Relaxed structures from a DFT study of an adlayer of SiCl on Si-terminated PtSi(011) (axes b < a < c)

They can include metastable forms and reference structures, such as a clean host or a free molecule. Learned potentials proposed many of the starting structures, and made any amorphous part.

A slab (Cl6Pt48Si54), relaxed in rev-vdW-DF2 with the first 48 atoms held:
108
Lattice="13.2958 0 0 -5.9615 11.8844 0 0 0 25" pbc="T T F"
Si 6.135 1.099 6
Si 12.101 1.52 6
Si 1.321 4.07 6
Si 7.286 4.491 6
Si -3.494 7.041 6
Si 2.472 7.462 6
Si 4.988 10.012 6
Si -2.342 10.433 6
Pt 3.877 0.831 6.859
Pt 8.06 2.352 6.859
Pt -0.938 3.802 6.859
Pt 3.245 5.323 6.859
Pt 7.544 6.773 6.859
Pt -1.569 8.294 6.859
Pt 2.729 9.744 6.859
Pt 6.912 11.265 6.859
Pt 10.164 0.376 7.21
Pt 1.167 1.826 7.21
Pt 5.35 3.347 7.21
Pt 9.648 4.797 7.21
Pt 0.535 6.318 7.21
Pt 4.834 7.768 7.21
Pt -4.279 9.289 7.21
Pt 0.019 10.739 7.21
Si 7.906 0.108 8.069
Si 10.422 2.658 8.069
Si 3.091 3.079 8.069
Si 5.607 5.629 8.069
Si -1.723 6.051 8.069
Si 0.793 8.601 8.069
Si 6.758 9.022 8.069
Si -4.021 11.572 8.069
Si 4.608 0.151 9.099
Si 7.124 2.701 9.099
Si -0.206 3.122 9.099
Si 2.31 5.672 9.099
Si 8.275 6.093 9.099
Si -2.505 8.643 9.099
Si 3.461 9.065 9.099
Si 5.977 11.615 9.099
Pt 0.567 0.984 9.958
Pt 4.866 2.433 9.958
Pt 9.049 3.955 9.958
Pt 0.051 5.405 9.958
Pt 4.234 6.926 9.958
Pt 8.533 8.376 9.958
Pt -0.58 9.897 9.958
Pt 3.719 11.347 9.958
Pt 2.152 3.475 10.208
Pt 6.936 0.471 10.267
Pt 11.17 1.958 10.325
Pt 6.352 4.945 10.311
Pt -2.65 6.413 10.306
Pt 1.532 7.907 10.299
Pt 5.829 9.374 10.3
Pt -3.271 10.89 10.271
Si 2.889 1.307 11.083
Si 8.935 1.636 11.101
Si 1.733 10.217 11.071
Si 7.768 10.594 11.112
Si -1.913 4.248 11.207
Si 4.102 4.645 11.169
Si 6.529 7.225 11.221
Si -0.731 7.644 11.237
Si 8.018 4.222 12.206
Si 0.613 4.65 12.22
Si 9.205 7.604 12.209
Si -0.509 1.199 12.254
Si 5.494 1.687 12.265
Si 3.342 7.172 12.265
Si -1.523 10.154 12.294
Si 4.457 10.543 12.288
Pt 1.475 2.501 12.752
Pt 10.067 5.471 12.988
Pt 0.983 6.905 13.015
Pt -3.82 9.915 12.958
Pt 0.369 11.451 13.01
Pt 10.52 0.95 13.138
Pt 5.674 3.953 13.062
Pt 5.293 8.351 13.101
Pt 2.487 9.342 13.116
Pt 3.503 0.508 13.236
Pt 7.843 1.959 13.165
Pt 3.005 4.927 13.331
Pt 6.762 10.811 13.267
Pt 7.315 6.332 13.471
Pt -1.19 3.407 13.584
Pt -1.743 7.914 13.63
Si 2.673 11.6 14.129
Si 1.246 0.346 14.185
Si 3.797 2.708 14.197
Si 9.736 3.178 14.17
Si 0.279 9.141 14.246
Si 4.982 6.189 14.344
Si 7.579 8.685 14.292
Si -0.965 5.737 14.362
Si 8.662 5.109 15.068
Si -3.435 8.754 15.101
Si 1.254 5.781 15.218
Si 0.262 2.289 15.265
Si 0.86 11.055 15.492
Si 2.2 3.605 15.718
Cl 1.803 7.141 16.691
Cl 5.816 0.41 16.826
Cl 9.509 5.924 16.809
Cl -2.998 9.902 16.771
Cl -0.754 1.924 17.071
Cl 2.995 3.872 17.631

A slab (Cl6Pt48Si54), relaxed in rev-vdW-DF2 with the first 48 atoms held:
108
Lattice="13.2958 0 0 -5.9615 11.8844 0 0 0 25" pbc="T T F"
Si 6.135 1.099 6
Si 12.101 1.52 6
Si 1.321 4.07 6
Si 7.286 4.491 6
Si -3.494 7.041 6
Si 2.472 7.462 6
Si 4.988 10.012 6
Si -2.342 10.433 6
Pt 3.877 0.831 6.859
Pt 8.06 2.352 6.859
Pt -0.938 3.802 6.859
Pt 3.245 5.323 6.859
Pt 7.544 6.773 6.859
Pt -1.569 8.294 6.859
Pt 2.729 9.744 6.859
Pt 6.912 11.265 6.859
Pt 10.164 0.376 7.21
Pt 1.167 1.826 7.21
Pt 5.35 3.347 7.21
Pt 9.648 4.797 7.21
Pt 0.535 6.318 7.21
Pt 4.834 7.768 7.21
Pt -4.279 9.289 7.21
Pt 0.019 10.739 7.21
Si 7.906 0.108 8.069
Si 10.422 2.658 8.069
Si 3.091 3.079 8.069
Si 5.607 5.629 8.069
Si -1.723 6.051 8.069
Si 0.793 8.601 8.069
Si 6.758 9.022 8.069
Si -4.021 11.572 8.069
Si 4.608 0.151 9.099
Si 7.124 2.701 9.099
Si -0.206 3.122 9.099
Si 2.31 5.672 9.099
Si 8.275 6.093 9.099
Si -2.505 8.643 9.099
Si 3.461 9.065 9.099
Si 5.977 11.615 9.099
Pt 0.567 0.984 9.958
Pt 4.866 2.433 9.958
Pt 9.049 3.955 9.958
Pt 0.051 5.405 9.958
Pt 4.234 6.926 9.958
Pt 8.533 8.376 9.958
Pt -0.58 9.897 9.958
Pt 3.719 11.347 9.958
Pt 6.965 0.476 10.279
Pt 11.175 1.964 10.265
Pt 2.159 3.46 10.316
Pt 6.346 4.934 10.272
Pt -2.656 6.445 10.259
Pt 1.531 7.921 10.268
Pt 5.813 9.379 10.288
Pt -3.27 10.881 10.304
Si 8.937 1.665 11.116
Si -1.913 4.266 11.068
Si 1.746 10.201 11.078
Si 7.786 10.565 11.144
Si 2.871 1.29 11.187
Si 4.09 4.673 11.226
Si 6.512 7.232 11.179
Si -0.704 7.602 11.218
Si 0.731 4.595 12.215
Si 9.161 7.539 12.185
Si -0.417 1.214 12.268
Si 5.51 1.693 12.258
Si 8.009 4.225 12.299
Si 3.293 7.203 12.25
Si -1.517 10.07 12.268
Si 4.426 10.566 12.29
Pt 10.052 5.389 12.826
Pt 10.53 0.984 13.039
Pt 1.571 2.413 13.034
Pt 5.657 3.995 13.031
Pt 1.027 6.931 12.955
Pt -3.814 9.775 13.021
Pt 0.433 11.455 12.999
Pt 5.222 8.394 13.097
Pt 7.841 1.978 13.222
Pt -1.189 3.392 13.153
Pt 2.442 9.424 13.216
Pt 6.735 10.851 13.254
Pt 3.574 0.349 13.426
Pt 7.275 6.379 13.408
Pt -1.677 7.744 13.517
Pt 2.926 4.949 13.625
Si 9.839 3.168 14.116
Si 2.691 11.694 14.111
Si 3.829 2.778 14.159
Si 4.961 6.202 14.247
Si 1.257 0.263 14.272
Si 7.445 8.773 14.283
Si 0.216 9.099 14.262
Si -1.342 5.452 14.596
Si 1.043 5.653 15.013
Si -3.487 8.339 15.115
Si -0.865 11.175 15.064
Si 8.497 6.37 15.523
Si 4.608 1.437 15.945
Si 10.102 4.647 15.914
Cl 2.896 11.539 16.176
Cl 1.469 6.671 16.783
Cl -3.032 9.457 16.824
Cl 7.326 6.701 17.237
Cl 3.085 1.302 17.373
Cl 10.246 4.011 17.887

A slab (Cl6Pt48Si54), relaxed in rev-vdW-DF2 with the first 48 atoms held:
108
Lattice="13.2958 0 0 -5.9615 11.8844 0 0 0 25" pbc="T T F"
Si 6.135 1.099 6
Si 12.101 1.52 6
Si 1.321 4.07 6
Si 7.286 4.491 6
Si -3.494 7.041 6
Si 2.472 7.462 6
Si 4.988 10.012 6
Si -2.342 10.433 6
Pt 3.877 0.831 6.859
Pt 8.06 2.352 6.859
Pt -0.938 3.802 6.859
Pt 3.245 5.323 6.859
Pt 7.544 6.773 6.859
Pt -1.569 8.294 6.859
Pt 2.729 9.744 6.859
Pt 6.912 11.265 6.859
Pt 10.164 0.376 7.21
Pt 1.167 1.826 7.21
Pt 5.35 3.347 7.21
Pt 9.648 4.797 7.21
Pt 0.535 6.318 7.21
Pt 4.834 7.768 7.21
Pt -4.279 9.289 7.21
Pt 0.019 10.739 7.21
Si 7.906 0.108 8.069
Si 10.422 2.658 8.069
Si 3.091 3.079 8.069
Si 5.607 5.629 8.069
Si -1.723 6.051 8.069
Si 0.793 8.601 8.069
Si 6.758 9.022 8.069
Si -4.021 11.572 8.069
Si 4.608 0.151 9.099
Si 7.124 2.701 9.099
Si -0.206 3.122 9.099
Si 2.31 5.672 9.099
Si 8.275 6.093 9.099
Si -2.505 8.643 9.099
Si 3.461 9.065 9.099
Si 5.977 11.615 9.099
Pt 0.567 0.984 9.958
Pt 4.866 2.433 9.958
Pt 9.049 3.955 9.958
Pt 0.051 5.405 9.958
Pt 4.234 6.926 9.958
Pt 8.533 8.376 9.958
Pt -0.58 9.897 9.958
Pt 3.719 11.347 9.958
Pt 6.954 0.458 10.245
Pt 2.155 3.461 10.2
Pt 11.153 1.978 10.291
Pt 6.351 4.936 10.329
Pt -2.676 6.412 10.315
Pt 1.535 7.924 10.319
Pt 5.817 9.392 10.256
Pt -3.265 10.889 10.298
Si 8.9 1.661 11.119
Si 4.101 4.63 11.134
Si 6.559 7.248 11.115
Si -0.709 7.61 11.147
Si 7.791 10.559 11.137
Si 2.921 1.283 11.175
Si -1.941 4.262 11.202
Si 1.749 10.205 11.222
Si -0.512 1.267 12.197
Si 0.598 4.695 12.249
Si 3.218 7.266 12.182
Si -1.657 10.111 12.225
Si 5.455 1.734 12.291
Si 7.945 4.254 12.308
Si 9.178 7.63 12.307
Si 4.308 10.669 12.29
Pt 1.525 2.498 12.758
Pt 0.316 11.453 12.93
Pt 9.953 5.427 13.015
Pt 5.164 8.551 12.954
Pt 10.494 1.042 13.076
Pt 0.991 6.955 13.052
Pt -3.955 9.912 13.051
Pt 7.782 1.979 13.23
Pt 5.61 3.973 13.186
Pt 2.973 4.978 13.226
Pt 6.685 10.924 13.22
Pt 7.146 6.45 13.266
Pt -1.75 7.824 13.269
Pt -1.166 3.426 13.475
Pt 3.494 0.475 13.595
Pt 2.391 9.442 13.606
Si 9.734 3.153 14.143
Si 1.142 0.424 14.185
Si 4.886 6.219 14.23
Si 7.466 8.735 14.169
Si 0.04 9.174 14.216
Si 2.627 11.772 14.245
Si 3.675 2.799 14.277
Si -1.408 5.689 14.638
Si -0.931 11.226 15.038
Si 3.93 8.289 15.055
Si 0.885 5.834 15.194
Si 0.129 2.328 15.283
Si 2.017 3.74 15.726
Si 9.993 4.806 15.731
Cl 8.449 5.78 16.723
Cl 5.782 0.184 16.781
Cl 1.315 7.163 16.767
Cl 4.769 9.122 16.759
Cl -0.927 2 17.076
Cl 2.75 4.046 17.659

A slab (Cl8Pt48Si56), relaxed in rev-vdW-DF2 with the first 48 atoms held:
112
Lattice="13.2958 0 0 -5.9615 11.8844 0 0 0 25" pbc="T T F"
Si 6.135 1.099 6
Si 12.101 1.52 6
Si 1.321 4.07 6
Si 7.286 4.491 6
Si -3.494 7.041 6
Si 2.472 7.462 6
Si 4.988 10.012 6
Si -2.342 10.433 6
Pt 3.877 0.831 6.859
Pt 8.06 2.352 6.859
Pt -0.938 3.802 6.859
Pt 3.245 5.323 6.859
Pt 7.544 6.773 6.859
Pt -1.569 8.294 6.859
Pt 2.729 9.744 6.859
Pt 6.912 11.265 6.859
Pt 10.164 0.376 7.21
Pt 1.167 1.826 7.21
Pt 5.35 3.347 7.21
Pt 9.648 4.797 7.21
Pt 0.535 6.318 7.21
Pt 4.834 7.768 7.21
Pt -4.279 9.289 7.21
Pt 0.019 10.739 7.21
Si 7.906 0.108 8.069
Si 10.422 2.658 8.069
Si 3.091 3.079 8.069
Si 5.607 5.629 8.069
Si -1.723 6.051 8.069
Si 0.793 8.601 8.069
Si 6.758 9.022 8.069
Si -4.021 11.572 8.069
Si 4.608 0.151 9.099
Si 7.124 2.701 9.099
Si -0.206 3.122 9.099
Si 2.31 5.672 9.099
Si 8.275 6.093 9.099
Si -2.505 8.643 9.099
Si 3.461 9.065 9.099
Si 5.977 11.615 9.099
Pt 0.567 0.984 9.958
Pt 4.866 2.433 9.958
Pt 9.049 3.955 9.958
Pt 0.051 5.405 9.958
Pt 4.234 6.926 9.958
Pt 8.533 8.376 9.958
Pt -0.58 9.897 9.958
Pt 3.719 11.347 9.958
Pt -3.269 10.887 10.246
Pt 6.961 0.448 10.273
Pt 11.161 1.969 10.322
Pt 2.132 3.436 10.271
Pt 6.343 4.942 10.338
Pt -2.647 6.416 10.275
Pt 1.55 7.938 10.259
Pt 5.816 9.372 10.321
Si -1.91 4.258 11.125
Si 7.768 10.61 11.13
Si 2.834 1.295 11.164
Si 8.925 1.653 11.165
Si 4.09 4.637 11.165
Si 6.568 7.223 11.209
Si -0.742 7.683 11.171
Si 1.774 10.195 11.195
Si 5.509 1.654 12.175
Si 8.122 4.206 12.204
Si 3.253 7.15 12.201
Si 9.215 7.637 12.189
Si -0.451 1.242 12.309
Si 0.714 4.606 12.281
Si -1.474 10.192 12.323
Si 4.44 10.555 12.272
Pt 0.885 6.93 12.838
Pt -3.815 9.97 12.939
Pt 1.514 2.477 13.049
Pt 10.095 5.518 12.973
Pt 0.486 11.48 12.973
Pt 5.797 3.918 13.071
Pt 5.206 8.365 13.062
Pt 10.553 0.924 13.157
Pt -1.252 3.436 13.293
Pt 6.764 10.83 13.288
Pt 3.577 0.503 13.364
Pt 7.92 2.008 13.393
Pt 3.047 4.973 13.396
Pt 7.372 6.359 13.461
Pt -1.793 7.996 13.464
Pt 2.465 9.302 13.461
Si 2.676 11.634 14.143
Si 3.763 2.839 14.2
Si -0.932 5.759 14.159
Si 1.275 0.267 14.276
Si 9.842 3.204 14.317
Si 5.135 6.128 14.316
Si 7.58 8.705 14.276
Si 0.322 8.511 14.734
Si 6.264 2.51 15.115
Si 8.791 5.211 15.077
Si -3.44 8.707 15.066
Si 3.723 8.051 15.164
Si 0.063 10.811 15.262
Si 4.647 0.817 15.571
Si 2.579 5.97 15.572
Si 0.331 6.517 16.011
Cl 2.053 11.495 16.367
Cl 6.717 3.617 16.833
Cl 9.591 6.119 16.792
Cl 4.53 8.986 16.837
Cl -2.987 9.75 16.809
Cl 3.448 5.068 17.254
Cl 3.698 1.187 17.385
Cl -0.244 6.397 18.002

A slab (Cl8Pt48Si56), relaxed in rev-vdW-DF2 with the first 48 atoms held:
112
Lattice="13.2958 0 0 -5.9615 11.8844 0 0 0 25" pbc="T T F"
Si 6.135 1.099 6
Si 12.101 1.52 6
Si 1.321 4.07 6
Si 7.286 4.491 6
Si -3.494 7.041 6
Si 2.472 7.462 6
Si 4.988 10.012 6
Si -2.342 10.433 6
Pt 3.877 0.831 6.859
Pt 8.06 2.352 6.859
Pt -0.938 3.802 6.859
Pt 3.245 5.323 6.859
Pt 7.544 6.773 6.859
Pt -1.569 8.294 6.859
Pt 2.729 9.744 6.859
Pt 6.912 11.265 6.859
Pt 10.164 0.376 7.21
Pt 1.167 1.826 7.21
Pt 5.35 3.347 7.21
Pt 9.648 4.797 7.21
Pt 0.535 6.318 7.21
Pt 4.834 7.768 7.21
Pt -4.279 9.289 7.21
Pt 0.019 10.739 7.21
Si 7.906 0.108 8.069
Si 10.422 2.658 8.069
Si 3.091 3.079 8.069
Si 5.607 5.629 8.069
Si -1.723 6.051 8.069
Si 0.793 8.601 8.069
Si 6.758 9.022 8.069
Si -4.021 11.572 8.069
Si 4.608 0.151 9.099
Si 7.124 2.701 9.099
Si -0.206 3.122 9.099
Si 2.31 5.672 9.099
Si 8.275 6.093 9.099
Si -2.505 8.643 9.099
Si 3.461 9.065 9.099
Si 5.977 11.615 9.099
Pt 0.567 0.984 9.958
Pt 4.866 2.433 9.958
Pt 9.049 3.955 9.958
Pt 0.051 5.405 9.958
Pt 4.234 6.926 9.958
Pt 8.533 8.376 9.958
Pt -0.58 9.897 9.958
Pt 3.719 11.347 9.958
Pt 2.127 3.442 10.25
Pt 6.965 0.454 10.286
Pt 11.152 1.988 10.293
Pt -2.65 6.443 10.261
Pt 1.541 7.928 10.284
Pt 5.819 9.371 10.267
Pt -3.262 10.873 10.305
Pt 6.356 4.919 10.355
Si -1.914 4.276 11.107
Si 4.093 4.633 11.069
Si 7.781 10.586 11.115
Si 2.839 1.303 11.152
Si 8.904 1.675 11.184
Si 6.559 7.226 11.182
Si -0.705 7.635 11.192
Si 1.751 10.193 11.239
Si 5.497 1.643 12.202
Si 3.255 7.242 12.176
Si 9.138 7.569 12.2
Si 4.414 10.653 12.229
Si -0.445 1.279 12.27
Si 8.005 4.227 12.285
Si 0.657 4.657 12.3
Si -1.465 10.103 12.35
Pt 9.995 5.418 12.837
Pt 1.013 6.908 12.95
Pt 1.53 2.501 13.005
Pt 5.22 8.518 12.984
Pt -3.823 9.815 13.035
Pt 0.472 11.47 13.022
Pt 10.534 1.023 13.09
Pt -1.227 3.448 13.237
Pt 5.724 3.896 13.171
Pt 3.068 4.953 13.171
Pt 6.743 10.915 13.215
Pt 3.558 0.385 13.294
Pt -1.7 7.832 13.443
Pt 7.886 2.011 13.47
Pt 7.225 6.442 13.487
Pt 2.462 9.347 13.564
Si 1.275 0.281 14.233
Si 3.64 2.803 14.195
Si 9.845 3.24 14.24
Si 4.912 6.205 14.207
Si 2.747 11.688 14.18
Si 7.45 8.833 14.256
Si -1.534 5.522 14.661
Si 0.278 8.66 14.704
Si 3.942 8.231 15.07
Si -3.412 8.404 15.103
Si 6.266 2.491 15.169
Si 0.493 6.446 15.337
Si -0.021 10.92 15.356
Si 4.508 0.888 15.551
Si 8.456 6.531 15.588
Si 9.975 4.762 16.008
Cl 1.894 5.596 16.637
Cl 1.578 11.376 16.732
Cl 4.581 9.086 16.834
Cl -2.91 9.493 16.807
Cl 6.58 3.604 16.888
Cl 7.424 7.014 17.346
Cl 3.505 1.148 17.353
Cl 10.207 4.196 17.991

A slab (Cl8Pt48Si56), relaxed in rev-vdW-DF2 with the first 48 atoms held:
112
Lattice="13.2958 0 0 -5.9615 11.8844 0 0 0 25" pbc="T T F"
Si 6.135 1.099 6
Si 12.101 1.52 6
Si 1.321 4.07 6
Si 7.286 4.491 6
Si -3.494 7.041 6
Si 2.472 7.462 6
Si 4.988 10.012 6
Si -2.342 10.433 6
Pt 3.877 0.831 6.859
Pt 8.06 2.352 6.859
Pt -0.938 3.802 6.859
Pt 3.245 5.323 6.859
Pt 7.544 6.773 6.859
Pt -1.569 8.294 6.859
Pt 2.729 9.744 6.859
Pt 6.912 11.265 6.859
Pt 10.164 0.376 7.21
Pt 1.167 1.826 7.21
Pt 5.35 3.347 7.21
Pt 9.648 4.797 7.21
Pt 0.535 6.318 7.21
Pt 4.834 7.768 7.21
Pt -4.279 9.289 7.21
Pt 0.019 10.739 7.21
Si 7.906 0.108 8.069
Si 10.422 2.658 8.069
Si 3.091 3.079 8.069
Si 5.607 5.629 8.069
Si -1.723 6.051 8.069
Si 0.793 8.601 8.069
Si 6.758 9.022 8.069
Si -4.021 11.572 8.069
Si 4.608 0.151 9.099
Si 7.124 2.701 9.099
Si -0.206 3.122 9.099
Si 2.31 5.672 9.099
Si 8.275 6.093 9.099
Si -2.505 8.643 9.099
Si 3.461 9.065 9.099
Si 5.977 11.615 9.099
Pt 0.567 0.984 9.958
Pt 4.866 2.433 9.958
Pt 9.049 3.955 9.958
Pt 0.051 5.405 9.958
Pt 4.234 6.926 9.958
Pt 8.533 8.376 9.958
Pt -0.58 9.897 9.958
Pt 3.719 11.347 9.958
Pt 6.96 0.474 10.24
Pt 1.549 7.935 10.207
Pt 11.163 1.975 10.28
Pt 2.127 3.426 10.262
Pt -2.656 6.438 10.257
Pt 5.812 9.367 10.278
Pt -3.266 10.879 10.325
Pt 6.347 4.919 10.369
Si -1.91 4.261 11.122
Si 4.078 4.652 11.086
Si 1.75 10.208 11.083
Si 7.772 10.578 11.127
Si 2.871 1.275 11.216
Si 8.914 1.681 11.158
Si 6.508 7.233 11.225
Si -0.718 7.624 11.158
Si 5.488 1.7 12.232
Si 3.27 7.189 12.241
Si 9.117 7.533 12.196
Si -0.465 1.221 12.271
Si 8.004 4.248 12.283
Si 0.684 4.613 12.309
Si -1.514 10.051 12.271
Si 4.369 10.572 12.298
Pt 10.021 5.383 12.83
Pt 0.954 6.928 12.782
Pt 0.447 11.478 12.903
Pt 1.549 2.37 12.999
Pt -3.838 9.788 13.022
Pt 10.517 0.99 13.054
Pt 5.179 8.397 13.096
Pt -1.17 3.425 13.248
Pt 2.967 4.875 13.248
Pt 2.374 9.401 13.22
Pt 6.694 10.84 13.225
Pt 5.723 3.94 13.266
Pt 7.896 2.017 13.424
Pt -1.733 7.76 13.423
Pt 3.634 0.272 13.496
Pt 7.263 6.417 13.502
Si 2.66 11.665 14.116
Si 3.669 2.768 14.191
Si 9.89 3.23 14.224
Si 1.247 0.215 14.254
Si 4.9 6.261 14.296
Si 7.418 8.794 14.285
Si 0.326 8.596 14.546
Si -1.253 5.598 14.639
Si -0.635 10.86 14.955
Si -3.452 8.399 15.083
Si 6.438 2.586 15.201
Si 2.857 5.806 15.513
Si 8.508 6.486 15.597
Si 4.611 1.131 15.703
Si 0.612 6.662 15.902
Si 10.163 4.796 15.954
Cl 2.834 11.432 16.184
Cl -2.9 9.516 16.765
Cl 6.947 3.539 16.959
Cl 3.304 4.558 17.129
Cl 7.411 6.98 17.32
Cl 3.694 1.113 17.549
Cl 10.409 4.231 17.939
Cl 0.233 6.688 17.956

A slab (Cl8Pt48Si56), relaxed in rev-vdW-DF2 with the first 48 atoms held:
112
Lattice="13.2958 0 0 -5.9615 11.8844 0 0 0 25" pbc="T T F"
Si 6.135 1.099 6
Si 12.101 1.52 6
Si 1.321 4.07 6
Si 7.286 4.491 6
Si -3.494 7.041 6
Si 2.472 7.462 6
Si 4.988 10.012 6
Si -2.342 10.433 6
Pt 3.877 0.831 6.859
Pt 8.06 2.352 6.859
Pt -0.938 3.802 6.859
Pt 3.245 5.323 6.859
Pt 7.544 6.773 6.859
Pt -1.569 8.294 6.859
Pt 2.729 9.744 6.859
Pt 6.912 11.265 6.859
Pt 10.164 0.376 7.21
Pt 1.167 1.826 7.21
Pt 5.35 3.347 7.21
Pt 9.648 4.797 7.21
Pt 0.535 6.318 7.21
Pt 4.834 7.768 7.21
Pt -4.279 9.289 7.21
Pt 0.019 10.739 7.21
Si 7.906 0.108 8.069
Si 10.422 2.658 8.069
Si 3.091 3.079 8.069
Si 5.607 5.629 8.069
Si -1.723 6.051 8.069
Si 0.793 8.601 8.069
Si 6.758 9.022 8.069
Si -4.021 11.572 8.069
Si 4.608 0.151 9.099
Si 7.124 2.701 9.099
Si -0.206 3.122 9.099
Si 2.31 5.672 9.099
Si 8.275 6.093 9.099
Si -2.505 8.643 9.099
Si 3.461 9.065 9.099
Si 5.977 11.615 9.099
Pt 0.567 0.984 9.958
Pt 4.866 2.433 9.958
Pt 9.049 3.955 9.958
Pt 0.051 5.405 9.958
Pt 4.234 6.926 9.958
Pt 8.533 8.376 9.958
Pt -0.58 9.897 9.958
Pt 3.719 11.347 9.958
Pt 11.148 1.97 10.25
Pt -2.67 6.437 10.229
Pt 6.964 0.466 10.314
Pt 2.137 3.423 10.324
Pt 6.344 4.923 10.31
Pt 1.531 7.908 10.31
Pt 5.814 9.371 10.272
Pt -3.284 10.86 10.291
Si 2.914 1.277 11.133
Si -1.906 4.265 11.073
Si 4.1 4.644 11.131
Si 1.752 10.209 11.124
Si 8.905 1.689 11.207
Si 6.503 7.223 11.196
Si -0.69 7.579 11.172
Si 7.761 10.59 11.16
Si -0.426 1.21 12.197
Si 5.616 1.688 12.204
Si 9.155 7.596 12.181
Si 4.416 10.576 12.243
Si 8.041 4.231 12.29
Si 0.703 4.676 12.267
Si 3.204 7.217 12.286
Si -1.453 10.176 12.252
Pt 10.04 5.453 12.813
Pt 10.533 1.01 12.962
Pt 5.211 8.403 13.04
Pt -3.792 9.894 13.029
Pt 1.486 2.459 13.127
Pt 5.772 3.966 13.112
Pt 0.509 11.466 13.104
Pt 3.017 4.97 13.223
Pt 0.885 6.887 13.183
Pt 2.476 9.373 13.237
Pt 3.733 0.472 13.307
Pt -1.214 3.432 13.301
Pt 7.279 6.436 13.438
Pt -1.76 7.911 13.368
Pt 6.666 10.926 13.355
Pt 7.959 2.021 13.556
Si 3.741 2.874 14.188
Si 7.465 8.801 14.189
Si 0.245 9.046 14.231
Si 2.837 11.655 14.203
Si 1.591 0.101 14.253
Si 9.87 3.357 14.276
Si 4.93 6.228 14.29
Si -1.275 5.706 14.364
Si 0.008 2.471 15.1
Si -3.419 8.512 15.091
Si 6.321 2.633 15.179
Si 12.911 0.187 15.482
Si -0.03 10.955 15.538
Si 4.617 1.003 15.597
Si 8.506 6.605 15.558
Si 10.257 5.015 15.923
Cl 0.645 3.534 16.756
Cl -2.959 9.601 16.81
Cl 6.671 3.738 16.893
Cl 1.562 11.205 16.899
Cl 7.451 7.112 17.303
Cl 3.542 1.259 17.36
Cl 6.7 11.338 17.391
Cl 10.523 4.542 17.931

A slab (Cl10Pt48Si58), relaxed in rev-vdW-DF2 with the first 48 atoms held:
116
Lattice="13.2958 0 0 -5.9615 11.8844 0 0 0 25" pbc="T T F"
Si 6.135 1.099 6
Si 12.101 1.52 6
Si 1.321 4.07 6
Si 7.286 4.491 6
Si -3.494 7.041 6
Si 2.472 7.462 6
Si 4.988 10.012 6
Si -2.342 10.433 6
Pt 3.877 0.831 6.859
Pt 8.06 2.352 6.859
Pt -0.938 3.802 6.859
Pt 3.245 5.323 6.859
Pt 7.544 6.773 6.859
Pt -1.569 8.294 6.859
Pt 2.729 9.744 6.859
Pt 6.912 11.265 6.859
Pt 10.164 0.376 7.21
Pt 1.167 1.826 7.21
Pt 5.35 3.347 7.21
Pt 9.648 4.797 7.21
Pt 0.535 6.318 7.21
Pt 4.834 7.768 7.21
Pt -4.279 9.289 7.21
Pt 0.019 10.739 7.21
Si 7.906 0.108 8.069
Si 10.422 2.658 8.069
Si 3.091 3.079 8.069
Si 5.607 5.629 8.069
Si -1.723 6.051 8.069
Si 0.793 8.601 8.069
Si 6.758 9.022 8.069
Si -4.021 11.572 8.069
Si 4.608 0.151 9.099
Si 7.124 2.701 9.099
Si -0.206 3.122 9.099
Si 2.31 5.672 9.099
Si 8.275 6.093 9.099
Si -2.505 8.643 9.099
Si 3.461 9.065 9.099
Si 5.977 11.615 9.099
Pt 0.567 0.984 9.958
Pt 4.866 2.433 9.958
Pt 9.049 3.955 9.958
Pt 0.051 5.405 9.958
Pt 4.234 6.926 9.958
Pt 8.533 8.376 9.958
Pt -0.58 9.897 9.958
Pt 3.719 11.347 9.958
Pt 1.548 7.939 10.215
Pt 6.976 0.457 10.306
Pt 11.162 1.992 10.258
Pt 2.126 3.438 10.267
Pt 6.343 4.92 10.341
Pt -2.646 6.441 10.262
Pt 5.819 9.385 10.326
Pt -3.273 10.883 10.307
Si -1.888 4.267 11.11
Si 2.862 1.304 11.15
Si 8.91 1.69 11.177
Si 4.092 4.625 11.159
Si 6.549 7.226 11.188
Si -0.707 7.636 11.173
Si 1.75 10.187 11.2
Si 7.767 10.6 11.227
Si -0.368 1.272 12.236
Si 5.545 1.614 12.186
Si 3.275 7.157 12.185
Si 9.182 7.559 12.174
Si 4.38 10.598 12.216
Si 8.068 4.17 12.286
Si 0.742 4.683 12.34
Si -1.457 10.076 12.344
Pt 10.044 5.392 12.842
Pt 0.986 6.994 12.815
Pt 10.654 1.075 12.965
Pt 1.569 2.48 13.04
Pt 5.178 8.414 13.045
Pt -3.842 9.824 13.018
Pt 0.483 11.42 13.027
Pt -1.134 3.492 13.249
Pt 5.802 3.846 13.164
Pt 3.622 0.354 13.283
Pt 3.081 4.967 13.393
Pt 7.327 6.393 13.423
Pt -1.738 7.808 13.427
Pt 7.979 1.919 13.527
Pt 2.474 9.38 13.453
Pt 6.667 10.905 13.516
Si 1.351 0.279 14.23
Si 3.721 2.771 14.207
Si 9.908 3.238 14.221
Si 5.105 6.149 14.285
Si 7.49 8.785 14.256
Si 2.795 11.633 14.333
Si -1.389 5.582 14.654
Si 0.291 8.502 14.666
Si -3.427 8.389 15.103
Si 5.058 11.746 15.095
Si 6.345 2.426 15.179
Si 3.697 8.074 15.164
Si -0.044 10.758 15.319
Si 4.593 0.83 15.54
Si 2.6 5.971 15.564
Si 8.506 6.469 15.568
Si 10.093 4.76 15.989
Si 0.358 6.541 15.979
Cl 1.55 11.202 16.729
Cl 11.47 0.969 16.784
Cl 4.484 9.042 16.837
Cl -2.923 9.47 16.809
Cl 6.754 3.469 16.913
Cl 3.479 5.059 17.231
Cl 3.576 1.079 17.335
Cl 7.38 6.945 17.272
Cl 10.26 4.219 17.983
Cl -0.096 6.626 18.009
